Relaxed surfaces of GeZnAl2Cu12S16 (I-42m)

Miller indices refer to the conventional cell with roughly a = 10.5 Å, c = 10.5 Å. A slab's termination, or an adsorbate's site, needn't be the most stable one. Unless it was free, the lattice is the bulk crystal's, which may come from another functional.

A (111) slab (8 Al, 48 Cu, 4 Ge, 64 S and 4 Zn atoms), relaxed in r2SCAN with the first 64 atoms held:
128
Lattice="14.7958 0 0 7.3947 12.8153 0 0 0 24.0036" pbc="T T F"
S 7.387 2.131 10.095
S 14.815 2.127 10.109
S 11.094 2.164 10.112
S 5.538 5.333 10.095
S 9.224 5.327 10.09
S 12.979 5.316 10.106
S 16.665 5.323 10.109
S 7.419 8.528 10.112
S 14.786 8.539 10.103
S 11.091 8.584 10.106
S 18.507 8.554 10.137
S 9.247 11.769 10.109
S 12.94 11.774 10.109
S 16.658 11.755 10.137
S 20.351 11.753 10.132
S 3.714 2.145 10.151
Cu 9.226 3.222 10.839
Cu 7.402 6.381 10.839
Cu 14.801 6.373 10.849
Cu 12.918 9.634 10.849
Ge 0.006 0.004 10.868
Cu 3.712 0.038 10.893
Al 7.404 0.004 10.868
Cu 11.097 0.038 10.892
Cu 1.888 3.196 10.893
Cu 5.543 3.201 10.87
Cu 12.957 3.218 10.862
Al 3.704 6.411 10.868
Zn 11.102 6.411 10.868
Cu 5.579 9.592 10.892
Cu 9.262 9.614 10.862
Cu 16.644 9.612 10.88
S 11.094 0.041 13.126
S 9.25 3.226 13.129
S 12.943 3.231 13.13
S 7.417 6.4 13.129
S 14.784 6.404 13.116
S 18.492 6.436 13.132
S 5.581 9.589 13.126
S 9.267 9.595 13.13
S 12.936 9.605 13.116
S 16.622 9.6 13.111
S 14.817 12.8 13.132
S 22.184 12.811 13.124
S 3.714 0.011 13.157
S 1.866 3.212 13.157
S 5.558 3.21 13.152
S 11.112 6.417 13.171
Cu 5.582 1.049 13.912
Cu 1.852 1.069 13.9
Cu 9.266 1.071 13.882
Cu 12.921 1.091 13.87
Cu 3.699 4.31 13.912
Ge 7.404 4.276 13.889
Cu 11.11 4.31 13.913
Al 14.802 4.276 13.889
Cu 5.559 7.49 13.882
Cu 9.285 7.468 13.913
Cu 12.941 7.473 13.89
Cu 16.624 7.495 13.859
Cu 7.403 10.646 13.87
Al 11.102 10.684 13.889
Cu 14.8 10.653 13.859
Zn 18.499 10.684 13.889
S 5.602 1.033 7.135
S 1.832 1.058 7.102
S 9.268 1.053 7.1
S 12.925 1.074 7.075
S 3.694 4.336 7.135
S 11.115 4.29 7.145
S 5.544 7.501 7.1
S 9.271 7.483 7.145
S 12.973 7.492 7.114
S 16.618 7.506 7.086
S 14.807 10.642 7.086
S 7.39 10.658 7.075
S 14.819 4.237 7.237
S 7.39 4.268 7.231
S 11.076 10.717 7.237
S 18.519 10.695 7.236
Zn 3.717 2.146 7.789
Cu 7.411 2.131 7.803
Al 11.098 2.142 7.826
Cu 14.798 2.097 7.78
Cu 9.226 5.328 7.83
Cu 12.993 5.312 7.839
Cu 16.645 5.338 7.812
Cu 5.55 5.354 7.803
Al 7.402 8.542 7.826
Ge 14.797 8.545 7.826
Cu 11.094 8.599 7.839
Cu 18.505 8.575 7.827
Cu 12.942 11.749 7.812
Cu 16.676 11.742 7.827
Cu 9.212 11.769 7.78
Cu 20.36 11.758 7.793
Al 11.109 2.085 15.539
Al 7.358 8.58 15.539
S 7.469 4.313 16.136
Cu 9.385 5.42 16.064
S 16.509 7.565 16.139
S 14.803 10.518 16.139
S 1.804 1.042 16.229
Cu 14.772 2.171 16.237
S 14.776 4.322 16.168
Cu 12.868 5.408 16.245
S 13.08 7.554 16.178
Cu 11.116 8.443 16.245
S 11.129 10.638 16.168
Cu 9.264 11.709 16.237
Cu 20.297 11.722 16.178
S 5.616 1.031 16.271
S 9.297 1.052 16.309
S 12.927 1.056 16.277
Zn 3.714 2.145 16.317
Cu 7.447 2.162 16.266
S 3.7 4.349 16.271
Cu 5.594 5.37 16.266
Cu 16.636 5.424 16.331
S 5.558 7.527 16.309
Cu 18.436 8.502 16.291
S 7.376 10.669 16.277
S 18.449 10.654 16.265
Cu 13.012 11.698 16.331
Cu 16.578 11.719 16.291
S 11.111 4.152 16.359
S 9.15 7.548 16.359
Ge 14.803 8.549 17.425
